Relaxed structures from a DFT study of one H2O molecule in hydrogenated amorphous carbon (a-C:H) with 36% H (modelled as C96H54)

They can include metastable forms, forms that only their symmetry keeps from distorting, and reference structures, such as a clean host or a free molecule. Many lattices were held, and may come from another functional. Learned potentials proposed many of the starting structures, and made any amorphous part.

A cell of the film with one added H2O (96 C, 56 H and 1 O atoms), relaxed in r2SCAN+rVV10:
153
Lattice="10.3738 -0.4074 0.0227 -0.4017 10.5563 0.1752 0.0237 0.1785 10.1646" pbc="T T T"
C 5.768 2.323 0.233
C 5.973 4.822 0.242
C 5.15 7.215 0.182
H 1.251 9.334 0.313
C 3.745 9.311 0.323
C 4.982 3.687 0.38
C 4.971 1.036 0.646
C 3.399 1.392 0.573
H 9.655 6.001 0.683
C 6.174 6.208 0.825
C 0.763 2.195 0.862
H 10.132 2.213 0.937
H 6.659 2.403 0.86
H 7.208 8.918 0.865
H 2.098 6.359 0.962
C 8.713 6.437 1.017
H 2.842 0.601 1.088
C 3.167 6.244 1.117
H 3.026 9.672 1.055
C 4.556 8.32 1.15
C 3.067 2.644 1.271
H 1.254 7.871 1.3
H 0.717 1.244 1.42
C 1.82 3.067 1.462
C 4.09 3.65 1.557
H 1.088 5.093 1.914
C 6.92 8.93 1.919
C 5.399 0.305 1.994
C 3.307 4.913 1.982
H 7.398 1.137 2.119
C 3.707 7.386 2.08
C 5.435 9.285 2.065
C 1.846 4.373 2.24
C 8.577 6.997 2.228
H -0.339 9.486 2.216
C 1.419 8.286 2.279
H 4.729 3.322 2.385
C 6.157 6.437 2.366
H 7.576 9.661 2.399
H 4.512 0.287 2.649
C 7.215 7.566 2.623
C 6.535 0.955 2.775
H 6.563 5.54 2.859
C 2.598 8.069 2.882
C 0.187 8.826 2.919
H 9.458 4.511 2.973
C 4.701 6.68 3.053
C 9.733 7.159 3.13
H 5.205 9.002 3.095
C 3.973 5.297 3.334
H 8.349 2.874 3.431
H 6.889 0.183 3.474
H 4.827 4.642 3.538
H 1.178 0.07 3.72
C 6.376 2.134 3.687
H 7.243 7.784 3.698
C 1.801 4.167 3.757
H 2.12 3.126 3.884
C -0.118 6.619 3.889
C 7.428 2.897 4.004
C 9.791 4.819 3.971
C 0.512 9.597 4.179
H 0.006 3.249 4.299
C 2.707 8.398 4.318
H 4.503 3.012 4.365
C 2.94 4.928 4.405
C 4.865 7.317 4.397
C 0.453 4.24 4.484
H 0.765 6.859 4.479
H 8.908 4.757 4.6
C 5.281 2.317 4.696
H 9.992 9.277 4.832
H 4.74 1.388 4.897
H 5.781 7.084 4.941
C 1.676 9.051 4.954
C 3.877 7.963 5.051
O 1.75 1.579 5.173
C 7.364 3.464 5.401
H 9.05 2.166 5.512
H 7.329 4.56 5.471
H 5.552 10.339 5.603
H 1.532 0.798 5.713
H 1.577 2.358 5.732
C 3.081 4.705 5.742
H 5.051 5.479 5.786
H 8.78 6.704 5.827
C 6.058 2.846 5.935
C 0.632 4.261 5.987
C 6.693 0.249 6.068
H 3.638 10.393 6.086
C 8.556 2.846 6.216
H 7.733 9.22 6.205
C 1.798 9.436 6.348
H 3.786 2.046 6.547
C 4.386 4.958 6.479
C 4.011 8.335 6.513
H 9.654 0.694 6.592
C 1.899 4.242 6.554
C 7.442 10.205 6.566
H 5.079 8.566 6.671
C 6.503 1.571 6.751
C 9.726 3.733 6.838
C 8.528 6.258 6.785
H -0.255 9.519 6.849
C 3.236 9.631 6.769
C 5.171 3.663 6.949
C 8.758 0.511 7.21
C 0.76 9.745 7.167
H 2.49 1.183 7.322
C 7.928 1.864 7.28
C 9.103 5.032 7.338
C 4.301 2.488 7.396
C 4.068 5.892 7.629
C 3.7 7.302 7.584
H 7.069 7.672 7.587
C 7.633 6.75 7.675
C 5.467 1.583 7.932
C 2.075 3.636 7.92
H 9.796 1.959 7.988
C 2.645 0.624 8.238
C 9.991 2.998 8.176
C 3.357 10.139 8.187
C 5.713 3.889 8.386
C 9.291 -0.091 8.537
C 4.996 0.291 8.508
C 3.35 2.991 8.5
C 0.987 3.223 8.609
C 8.633 4.856 8.594
H 8.945 9.376 8.564
C 1.012 10.317 8.551
C 7.732 2.376 8.719
C 3.378 7.687 8.848
C 6.226 2.545 8.916
C 4.029 5.472 8.917
C 7.596 5.892 8.918
C 0.356 0.636 9.097
C 8.814 3.461 9.087
C 6.436 4.976 9.129
C 4.349 4.037 9.172
C 3 9.042 9.244
H 8.538 0.007 9.325
C 2.735 1.747 9.318
H 0.917 8.248 9.29
H 8.001 1.561 9.394
C 1.172 2.044 9.536
H 5.645 7.859 9.475
C 1.464 9.182 9.464
C 4.992 0.103 9.832
C 3.851 6.638 9.874
H 7.543 7.756 9.934
H 0.246 0.185 10.089
H 9.018 3.421 10.159
C 7.582 6.711 10.257

A cell of the film with one added H2O (96 C, 56 H and 1 O atoms), relaxed in r2SCAN+rVV10:
153
Lattice="10.3738 -0.4074 0.0227 -0.4017 10.5563 0.1752 0.0237 0.1785 10.1646" pbc="T T T"
C 5.767 2.314 0.232
C 5.973 4.816 0.248
C 5.147 7.207 0.188
H 1.237 9.328 0.294
C 3.74 9.302 0.321
C 4.982 3.679 0.383
C 4.963 1.029 0.64
C 3.396 1.381 0.559
H 9.662 6.02 0.695
C 6.176 6.202 0.833
C 0.764 2.174 0.857
H 6.658 2.389 0.86
H 7.195 8.927 0.87
H 10.13 2.176 0.951
H 2.092 6.342 0.977
C 8.718 6.452 1.029
H 2.838 0.588 1.069
C 3.163 6.228 1.126
H 3.019 9.663 1.051
C 4.55 8.312 1.153
C 3.068 2.627 1.267
H 1.27 7.889 1.298
H 0.72 1.218 1.404
C 1.819 3.042 1.465
C 4.09 3.633 1.559
H 1.085 5.059 1.95
C 6.91 8.941 1.926
C 5.371 0.306 1.991
C 3.306 4.893 1.99
H 7.363 1.133 2.126
C 3.708 7.371 2.086
C 5.421 9.285 2.07
C 8.583 7.021 2.237
H -0.318 9.522 2.233
C 1.85 4.337 2.257
C 1.437 8.298 2.28
H 4.728 3.302 2.385
C 6.162 6.434 2.372
H 7.565 9.677 2.4
H 4.475 0.281 2.634
C 7.212 7.577 2.629
C 6.496 0.969 2.774
H 6.577 5.542 2.866
C 2.608 8.059 2.888
C 0.211 8.851 2.922
H 9.465 4.537 2.985
C 4.705 6.665 3.058
C 9.742 7.188 3.143
H 5.189 9.003 3.099
C 3.976 5.276 3.338
O 9.417 0.845 3.408
H 8.286 2.968 3.39
H 6.83 0.188 3.475
H 4.835 4.625 3.535
H 1.311 0.071 3.716
C 6.347 2.151 3.688
H 7.235 7.795 3.705
C 1.802 4.123 3.775
H 10.157 0.418 3.859
H 2.094 3.067 3.936
C -0.109 6.644 3.902
H 8.684 0.813 4.043
C 7.387 2.943 3.992
C 9.803 4.841 3.983
C 0.57 9.613 4.182
H -0.031 3.27 4.285
C 2.73 8.384 4.323
H 4.478 3.002 4.388
C 2.943 4.896 4.409
C 4.876 7.295 4.404
C 0.45 4.238 4.493
H 0.774 6.881 4.492
H 8.92 4.778 4.615
C 5.265 2.314 4.712
H -0.31 9.718 4.826
H 4.748 1.372 4.917
H 5.793 7.055 4.944
C 1.712 9.05 4.96
C 3.895 7.947 5.058
C 7.341 3.486 5.402
H 9.042 2.201 5.503
H 7.3 4.581 5.488
H 5.562 10.34 5.596
C 3.078 4.68 5.746
H 5.041 5.47 5.791
H 8.791 6.715 5.843
C 6.048 2.85 5.942
C 0.633 4.236 5.988
C 6.704 0.26 6.053
H 3.68 10.384 6.091
C 8.545 2.866 6.214
H 7.756 9.24 6.172
C 1.819 9.462 6.339
C 1.9 4.203 6.548
C 4.378 4.949 6.486
C 4.022 8.325 6.52
C 7.464 10.225 6.535
H 9.675 0.726 6.588
H 3.783 2.045 6.554
C 6.504 1.575 6.749
H 5.091 8.548 6.684
C 9.728 3.737 6.841
C 8.537 6.266 6.798
H -0.238 9.549 6.815
C 3.254 9.629 6.769
C 5.166 3.66 6.956
C 0.774 9.769 7.143
C 8.77 0.529 7.191
H 2.47 1.178 7.3
C 7.928 1.875 7.274
C 9.111 5.038 7.348
C 4.301 2.485 7.402
C 4.06 5.883 7.634
C 3.698 7.294 7.589
H 7.076 7.678 7.601
C 7.639 6.754 7.688
C 5.47 1.577 7.932
C 2.074 3.622 7.916
H 9.797 1.961 7.989
C 2.646 0.626 8.222
C 9.991 2.998 8.179
C 3.361 10.138 8.183
C 5.711 3.887 8.391
C 9.296 -0.089 8.513
C 5 0.284 8.508
C 3.348 2.984 8.501
H 8.951 9.38 8.529
C 1.014 10.32 8.534
C 0.987 3.222 8.613
C 8.638 4.856 8.602
C 7.733 2.377 8.717
C 6.227 2.541 8.916
C 4.023 5.465 8.922
C 7.599 5.891 8.928
C 3.375 7.68 8.851
C 0.357 0.636 9.082
C 8.816 3.459 9.091
C 6.437 4.973 9.135
C 4.346 4.031 9.177
C 2.997 9.039 9.239
H 8.539 0.001 9.298
C 2.733 1.742 9.308
H 0.914 8.246 9.264
H 8.005 1.557 9.386
C 1.46 9.181 9.445
C 1.172 2.04 9.531
H 5.641 7.847 9.479
C 4.99 0.094 9.831
C 3.846 6.629 9.88
H 7.536 7.755 9.945
H 0.24 0.18 10.071
H 9.021 3.412 10.162
C 7.583 6.711 10.269

A cell of the film with one added H2O (96 C, 56 H and 1 O atoms), relaxed in r2SCAN+rVV10:
153
Lattice="10.3738 -0.4074 0.0227 -0.4017 10.5563 0.1752 0.0237 0.1785 10.1646" pbc="T T T"
C 5.779 2.338 0.221
C 5.976 4.837 0.225
C 5.14 7.225 0.175
C 3.755 9.326 0.315
H 1.27 9.374 0.319
C 4.989 3.7 0.367
C 4.991 1.047 0.633
C 3.419 1.403 0.553
H 9.642 5.984 0.639
H 6.671 2.422 0.848
C 6.171 6.221 0.807
H 7.218 8.916 0.843
C 0.777 2.203 0.863
H 10.15 2.23 0.942
H 2.082 6.371 0.973
C 8.706 6.428 0.977
H 3.038 9.69 1.049
H 2.857 0.605 1.052
C 3.155 6.258 1.118
C 4.555 8.332 1.146
C 3.088 2.651 1.262
H 1.23 7.958 1.311
H 0.724 1.251 1.42
C 1.837 3.066 1.465
C 4.105 3.666 1.55
H 1.093 5.075 1.938
C 6.934 8.928 1.898
C 5.429 0.313 1.978
C 3.312 4.923 1.983
H 7.427 1.151 2.11
C 3.696 7.405 2.08
C 5.451 9.29 2.051
C 8.576 6.971 2.194
C 1.862 4.362 2.252
C 1.397 8.324 2.309
H 9.99 9.093 2.34
H 4.748 3.342 2.376
C 6.154 6.447 2.351
H 7.591 9.66 2.376
H 4.553 0.296 2.64
C 7.225 7.564 2.602
C 6.564 0.963 2.763
H 6.552 5.546 2.843
H 9.479 4.434 2.944
C 2.578 8.078 2.897
H 2.703 1.533 3.002
C 4.696 6.699 3.048
C 0.148 8.801 2.977
C 9.732 7.1 3.091
H 5.227 9.012 3.084
C 3.976 5.313 3.334
H 8.379 2.856 3.437
H 6.917 0.187 3.458
H 4.833 4.662 3.537
C 6.401 2.138 3.682
H 7.265 7.781 3.678
H 2.789 0.177 3.785
C 1.82 4.15 3.77
C -0.108 6.558 3.839
O 2.611 1.128 3.883
C 9.804 4.761 3.939
C 7.455 2.893 4.003
H 2.146 3.122 3.95
H 0.037 3.2 4.301
C 2.682 8.386 4.34
H 0.327 10.504 4.319
H 4.53 3.022 4.358
C 2.946 4.938 4.406
H 0.771 6.802 4.434
C 4.867 7.345 4.388
C 0.356 9.408 4.351
C 0.466 4.2 4.481
H 8.917 4.716 4.562
C 5.309 2.331 4.692
H 4.767 1.408 4.895
H 5.786 7.117 4.928
H 9.889 8.7 5.012
C 1.637 8.994 5.009
C 3.879 7.984 5.051
C 7.387 3.469 5.397
H 9.062 2.163 5.516
H 7.357 4.566 5.46
H 5.566 10.351 5.597
C 3.087 4.709 5.74
H 5.051 5.498 5.78
H 8.782 6.687 5.793
C 6.078 2.86 5.928
C 0.645 4.235 5.979
C 6.707 0.26 6.064
H 3.632 10.407 6.077
C 8.571 2.848 6.216
H 7.745 9.229 6.209
C 1.795 9.442 6.374
H 3.79 2.061 6.533
C 1.91 4.221 6.54
C 4.391 4.973 6.474
C 4.016 8.352 6.513
H 9.67 0.698 6.601
C 7.453 10.215 6.568
C 6.515 1.583 6.745
H 5.084 8.582 6.672
C 9.741 3.731 6.833
C 8.532 6.253 6.758
C 3.236 9.645 6.766
C 5.18 3.677 6.938
H -0.254 9.53 6.882
C 8.769 0.52 7.214
C 0.762 9.763 7.185
H 2.464 1.193 7.296
C 7.94 1.873 7.279
C 9.113 5.035 7.323
C 4.309 2.501 7.381
H 7.063 7.668 7.541
C 4.067 5.906 7.625
C 7.632 6.749 7.64
C 3.699 7.317 7.58
C 5.474 1.596 7.92
C 2.081 3.64 7.91
H 9.809 1.968 7.995
C 2.645 0.647 8.22
C 10.001 3.008 8.178
C 3.359 10.16 8.178
C 5.715 3.902 8.374
C 9.298 -0.075 8.544
C 5 0.306 8.497
C 3.357 3.002 8.487
C 0.997 3.243 8.613
C 8.638 4.867 8.577
H 8.952 9.391 8.579
C 1.017 10.341 8.556
C 7.739 2.391 8.713
C 3.372 7.702 8.842
C 6.232 2.56 8.905
C 4.023 5.484 8.912
C 7.594 5.902 8.89
C 0.363 0.656 9.103
C 8.82 3.476 9.081
C 6.437 4.988 9.111
C 4.351 4.049 9.162
C 3.002 9.062 9.239
H 8.545 0.027 9.332
C 2.745 1.765 9.302
H 0.916 8.279 9.311
H 8.004 1.578 9.393
C 1.184 2.061 9.535
H 5.629 7.871 9.467
C 1.472 9.211 9.471
C 5.006 0.114 9.819
C 3.839 6.65 9.871
H 7.54 7.77 9.904
H 0.253 0.205 10.095
H 9.019 3.442 10.155
C 7.576 6.725 10.225

A cell of the film with one added H2O (96 C, 56 H and 1 O atoms), relaxed in r2SCAN+rVV10:
153
Lattice="10.3738 -0.4074 0.0227 -0.4017 10.5563 0.1752 0.0237 0.1785 10.1646" pbc="T T T"
C 7.58 6.461 0.139
C 5.167 7.135 0.225
C 5.787 2.243 0.27
C 5.994 4.745 0.285
H 1.258 9.257 0.334
C 5.002 3.608 0.42
C 3.761 9.231 0.359
C 3.416 1.31 0.598
C 4.983 0.958 0.678
H 9.681 5.945 0.729
C 0.784 2.105 0.895
H 6.678 2.319 0.897
C 6.196 6.131 0.869
H 7.217 8.856 0.908
H 10.152 2.114 0.985
H 2.112 6.271 1.015
H 2.858 0.517 1.107
C 8.738 6.378 1.064
H 3.04 9.592 1.089
C 3.183 6.157 1.163
C 4.571 8.24 1.191
C 3.088 2.556 1.305
H 1.29 7.82 1.337
H 0.733 1.155 1.45
C 1.84 2.972 1.502
C 4.111 3.563 1.596
C 5.391 0.233 2.029
C 3.327 4.822 2.027
H 1.107 4.989 1.989
C 6.932 8.869 1.963
C 3.728 7.301 2.123
C 5.442 9.213 2.107
H 7.38 1.061 2.153
C 1.872 4.266 2.295
C 8.604 6.946 2.273
C 1.456 8.227 2.32
H -0.299 9.451 2.278
H 4.75 3.232 2.422
C 6.182 6.363 2.409
H 7.587 9.602 2.44
H 4.497 0.208 2.672
C 7.234 7.504 2.665
C 6.517 0.896 2.808
H 6.597 5.471 2.903
C 2.628 7.988 2.927
H 9.491 4.461 3.019
C 0.229 8.776 2.963
C 4.725 6.594 3.096
H 5.211 8.931 3.137
C 9.763 7.111 3.177
H 8.296 2.931 3.412
C 3.998 5.205 3.376
H 6.857 0.117 3.507
O 9.454 0.73 3.495
H 4.857 4.555 3.573
C 6.37 2.077 3.725
H 7.258 7.722 3.741
C 1.825 4.05 3.812
C -0.087 6.567 3.935
H 8.64 0.973 3.964
C 7.407 2.875 4.028
H 2.117 2.994 3.971
C 9.826 4.764 4.018
H 0.87 10.559 3.963
H 9.99 0.265 4.149
C 0.577 9.527 4.232
H -0.002 3.191 4.322
H 4.504 2.926 4.422
C 2.966 4.823 4.447
C 4.898 7.225 4.442
C 2.75 8.314 4.361
C 0.473 4.162 4.529
H 0.798 6.805 4.525
H 8.943 4.702 4.649
C 5.289 2.238 4.75
H -0.305 9.581 4.881
H 4.771 1.296 4.955
H 5.814 6.985 4.982
C 1.731 8.976 4.999
C 3.916 7.878 5.096
C 7.363 3.413 5.44
H 9.065 2.126 5.546
H 7.322 4.508 5.528
H 5.58 10.263 5.64
C 3.1 4.608 5.784
H 5.062 5.399 5.828
H 8.812 6.642 5.878
C 6.07 2.776 5.98
C 0.655 4.162 6.025
C 6.722 0.184 6.097
H 3.699 10.313 6.129
H 7.773 9.164 6.219
C 8.566 2.793 6.254
C 1.839 9.389 6.379
C 4.4 4.877 6.523
H 9.694 0.65 6.629
H 3.804 1.972 6.593
C 1.922 4.131 6.585
C 4.043 8.254 6.558
C 7.48 10.149 6.581
H 5.111 8.478 6.723
C 6.525 1.502 6.789
C 8.558 6.194 6.834
C 3.274 9.558 6.807
C 9.749 3.665 6.879
H -0.218 9.472 6.859
C 5.187 3.588 6.994
C 8.789 0.455 7.234
C 0.795 9.696 7.183
H 2.49 1.106 7.339
C 7.949 1.802 7.314
C 4.322 2.413 7.44
C 9.132 4.966 7.384
C 3.718 7.223 7.626
H 7.095 7.605 7.635
C 4.081 5.812 7.671
C 7.66 6.681 7.723
C 5.49 1.506 7.971
H 9.818 1.889 8.027
C 2.095 3.55 7.954
C 10.012 2.927 8.216
C 3.382 10.067 8.221
C 2.666 0.555 8.261
C 5.732 3.815 8.428
C 5.02 0.213 8.546
C 3.369 2.912 8.538
C 9.317 -0.16 8.556
C 8.658 4.785 8.638
H 8.971 9.308 8.573
C 1.034 10.249 8.574
C 1.008 3.151 8.65
C 7.754 2.305 8.756
C 3.395 7.609 8.888
C 6.247 2.469 8.954
C 4.043 5.394 8.959
C 7.619 5.82 8.963
C 0.378 0.565 9.122
C 8.836 3.388 9.128
C 4.367 3.959 9.214
C 6.458 4.902 9.172
H 8.56 -0.069 9.342
C 2.753 1.671 9.346
H 0.935 8.175 9.303
C 3.018 8.967 9.277
H 8.026 1.486 9.425
H 5.661 7.777 9.516
C 1.48 9.109 9.485
C 1.193 1.969 9.57
C 5.011 0.023 9.869
C 3.866 6.558 9.917
H 7.557 7.684 9.981
H 9.042 3.342 10.2
H -0.139 10.666 10.287

A cell of the film with one added H2O (96 C, 56 H and 1 O atoms), relaxed in r2SCAN+rVV10:
153
Lattice="10.5787 -0.1327 0.0461 -0.1333 10.3757 0.0288 0.0463 0.0286 10.0844" pbc="T T T"
C 0.403 3.87 0.116
C 8.768 4.689 0.073
C 3.673 1.175 0.18
C 4.026 6.951 0.173
H 6.409 7.844 0.313
H 5.603 3.56 0.44
H 4.93 6.37 0.372
C 10.252 1.019 0.5
C 2.924 3.523 0.518
C 1.514 6.799 0.459
C 8.536 9.346 0.549
C 8.029 2.489 0.641
C 1.482 3.025 0.646
C 2.827 6.045 0.624
C 0.032 6.372 0.626
H 5.632 0.609 0.771
C 1.258 1.679 0.779
C 7.668 3.952 0.819
C 10.126 4.8 0.8
C 2.524 0.871 0.927
H 7.174 1.862 0.916
C 4.075 8.306 0.906
C 2.643 8.823 0.917
C 9.643 10.029 0.97
H 8.37 8.407 1.074
H 0.648 8.567 1.051
C 9.284 1.947 1.355
C 1.509 7.979 1.379
H 4.498 4.49 1.645
H 3.012 5.785 1.647
H 10.217 6.707 1.582
H 9.86 2.746 1.802
H 7.511 4.308 1.845
C 2.439 10.035 1.756
H 4.457 2.766 1.873
C 3.825 3.66 1.864
H 9.997 4.593 1.873
H 4.563 8.28 1.885
H 10.147 9.64 1.851
H 8.948 1.361 2.216
H 7.436 -0.045 2.668
H 9.069 8.292 2.665
H 1.206 5.437 2.819
C 1.269 7.691 2.875
H 0.209 7.813 3.063
C 2.262 9.921 3.098
C 1.714 6.329 3.174
C 3.447 3.806 3.333
H 6.571 7.863 3.272
O 6.951 0.332 3.419
H 7.391 6.31 3.427
H 2.253 0.465 3.639
C 8.684 8.038 3.637
C 2.901 6.279 3.775
C 7.373 7.341 3.816
H 3.548 2.87 3.888
H 4.202 8.055 3.905
C 2.044 8.594 3.856
C 3.386 4.912 4.103
H 7.498 0.097 4.188
C 3.267 7.688 4.347
H 9.538 5.436 4.387
H 9.843 2.861 4.46
H 5.177 6.073 4.563
H 8.127 3.155 4.696
C 9.262 8.386 4.79
C 9.121 3.336 5.141
H 5.618 8.876 5.066
C 10.381 9.299 5.105
C 1.221 8.905 5.195
C 9.354 4.832 5.276
H 1.532 5.4 5.321
C 7.163 7.377 5.345
H 0.582 6.873 5.437
C 3.599 4.978 5.595
C 4.9 5.891 5.607
H 7.094 6.356 5.706
C 10.115 0.02 5.8
C 3.465 7.786 5.948
C 5.963 8.19 5.851
H 5.689 5.262 6
C 8.424 7.971 5.959
C 2.112 9.814 5.987
H 4.558 3.035 6.052
C 2.26 5.509 6.113
C 1.008 7.593 6.136
C 0.512 1.144 6.184
C 1.816 0.77 6.272
C 4.853 7.238 6.329
C 8.752 0.121 6.371
C 3.256 9.209 6.404
H 5.624 0.499 6.503
H 0.801 3.243 6.466
C 3.974 3.853 6.465
C 9.222 5.351 6.512
H 2.543 1.495 6.635
C 9.226 2.775 6.577
H 6.768 3.844 6.589
C 2.353 6.928 6.635
C 7.914 9.324 6.615
H 7.351 1.679 6.763
C 0.099 2.469 6.808
H 1.864 4.881 6.91
C 9.184 6.907 6.894
C 8.396 1.487 6.993
C 6.464 9.04 7.08
H 5.761 2.262 7.17
C -0.063 7.774 7.217
H 10.247 8.703 7.315
C 8.76 4.118 7.428
C 5.473 10.21 7.407
C 7.232 4.159 7.527
C 4.005 9.762 7.571
H 6.943 5.197 7.696
H 3.625 0.319 7.807
C 3.807 3.985 7.807
H 8.619 6.883 7.816
C 5.198 7.068 7.869
H 5.482 6.029 8.034
C 2.758 6.67 8.185
C 6.369 8.012 8.243
C 5.684 2.248 8.254
C 0.303 2.291 8.313
H 7.276 7.419 8.259
H 1.351 2.037 8.487
H 10.308 0.073 8.625
C 8.504 1.342 8.576
C 4.357 2.878 8.616
C 3.094 5.09 8.554
C 0.358 7.413 8.586
C 5.928 0.759 8.671
C 6.809 3.269 8.73
C 4.008 7.359 8.707
C 3.804 8.867 8.805
C 9.115 3.83 8.897
C 7.396 0.429 9.024
C 10.008 1.058 9.005
C 10.485 3.359 9.103
C 1.732 7.409 9.114
H 1.749 9.688 9.126
C 8.141 2.638 9.198
C 2.4 8.865 9.436
H 9.016 7.128 9.486
C 10.071 6.946 9.578
C 6.275 8.668 9.66
C 3.716 2.533 9.758
H 6.177 5.104 9.801
C 7.437 9.669 9.762
C 2.957 4.871 9.879
H 8.396 5.683 9.909
C 4.811 9.228 9.934
C 5.024 0.374 10.009
C 6.471 4.074 10.017

A cell of the film with one added H2O (96 C, 56 H and 1 O atoms), relaxed in r2SCAN+rVV10:
153
Lattice="10.5787 -0.1327 0.0461 -0.1333 10.3757 0.0288 0.0463 0.0286 10.0844" pbc="T T T"
C 0.401 3.866 0.132
C 8.767 4.687 0.092
C 3.677 1.172 0.185
C 4.031 6.948 0.179
H 6.418 7.843 0.319
H 5.602 3.56 0.448
H 4.935 6.366 0.378
C 10.252 1.014 0.503
C 2.926 3.521 0.528
C 1.518 6.798 0.467
C 8.555 9.332 0.53
C 8.023 2.483 0.649
C 2.831 6.044 0.632
C 0.035 6.369 0.634
C 1.483 3.022 0.657
H 5.631 0.612 0.777
C 1.257 1.676 0.787
C 7.667 3.946 0.832
C 10.126 4.796 0.818
C 2.525 0.869 0.93
H 7.164 1.858 0.915
C 4.083 8.302 0.911
C 2.652 8.819 0.925
C 9.658 10.015 0.953
H 8.393 8.39 1.051
H 0.656 8.568 1.056
C 9.27 1.925 1.366
C 1.514 7.978 1.387
H 10.216 6.711 1.585
H 4.498 4.493 1.653
H 3.016 5.784 1.655
H 9.841 2.715 1.841
H 10.164 9.624 1.831
C 2.45 10.034 1.76
H 4.466 2.77 1.886
C 3.829 3.66 1.872
H 7.507 4.298 1.859
H 9.999 4.591 1.891
H 4.573 8.268 1.89
H 8.92 1.307 2.202
H 9.051 8.388 2.671
H 1.201 5.439 2.828
C 1.269 7.693 2.883
H 0.208 7.819 3.069
C 2.274 9.921 3.108
C 1.711 6.33 3.183
H 4.621 0.343 3.251
O 5.447 0.854 3.341
C 3.453 3.805 3.342
H 6.561 7.935 3.276
H 7.371 6.381 3.383
H 2.228 0.466 3.64
C 8.677 8.095 3.636
H 6.112 0.225 3.654
C 2.898 6.277 3.784
C 7.366 7.399 3.805
H 3.574 2.873 3.897
H 4.205 8.043 3.911
C 2.046 8.593 3.866
C 3.387 4.911 4.111
H 9.525 5.441 4.395
C 3.267 7.684 4.356
H 9.837 2.865 4.468
H 5.18 6.072 4.569
H 8.121 3.16 4.713
C 9.265 8.403 4.794
H 5.605 8.881 5.087
C 10.387 9.307 5.116
C 9.118 3.339 5.151
C 1.225 8.91 5.205
C 9.349 4.836 5.284
H 1.534 5.399 5.332
C 7.165 7.393 5.335
H 0.587 6.876 5.442
C 3.602 4.978 5.604
C 4.904 5.891 5.614
H 7.098 6.362 5.669
C 10.12 0.025 5.813
C 5.967 8.192 5.863
H 5.695 5.263 6.006
C 3.468 7.786 5.957
C 8.428 7.977 5.959
C 2.118 9.818 5.995
H 4.56 3.033 6.056
C 2.264 5.509 6.122
C 1.012 7.595 6.144
C 0.518 1.149 6.196
C 1.823 0.775 6.28
C 4.857 7.237 6.337
C 8.758 0.123 6.382
C 3.262 9.21 6.411
H 5.628 0.499 6.513
H 0.804 3.249 6.474
C 3.979 3.852 6.472
C 9.221 5.354 6.52
H 2.552 1.5 6.641
C 9.229 2.778 6.587
H 6.771 3.845 6.598
C 2.356 6.928 6.644
C 7.921 9.327 6.623
H 7.355 1.68 6.769
C 0.103 2.475 6.816
H 1.869 4.882 6.92
C 9.184 6.91 6.897
C 8.4 1.489 7.001
C 6.471 9.041 7.089
H 5.763 2.262 7.178
C -0.061 7.774 7.223
H 10.25 8.703 7.325
C 8.762 4.121 7.439
C 5.478 10.21 7.416
C 7.234 4.161 7.537
C 4.011 9.761 7.578
H 6.945 5.199 7.705
H 3.631 0.318 7.816
C 3.81 3.983 7.815
H 8.619 6.891 7.818
C 5.202 7.067 7.877
H 5.486 6.027 8.04
C 2.762 6.669 8.194
C 6.374 8.01 8.25
C 5.686 2.247 8.262
C 0.306 2.297 8.322
H 7.28 7.417 8.265
H 1.354 2.044 8.497
H 10.312 0.08 8.624
C 8.507 1.345 8.583
C 4.359 2.877 8.624
C 3.097 5.088 8.562
C 0.362 7.408 8.591
C 5.933 0.758 8.679
C 6.81 3.27 8.739
C 4.013 7.358 8.714
C 3.811 8.865 8.812
C 9.115 3.833 8.91
C 7.401 0.428 9.031
C 10.011 1.062 9.009
C 10.485 3.361 9.116
C 1.736 7.408 9.121
H 1.756 9.688 9.137
C 8.141 2.638 9.207
C 2.407 8.864 9.444
H 9.021 7.107 9.482
C 10.076 6.933 9.579
C 6.283 8.666 9.666
C 3.719 2.532 9.768
H 6.182 5.105 9.813
C 7.447 9.665 9.762
C 2.958 4.869 9.887
H 8.393 5.682 9.935
C 4.819 9.227 9.94
C 5.029 0.373 10.013
C 6.472 4.073 10.027
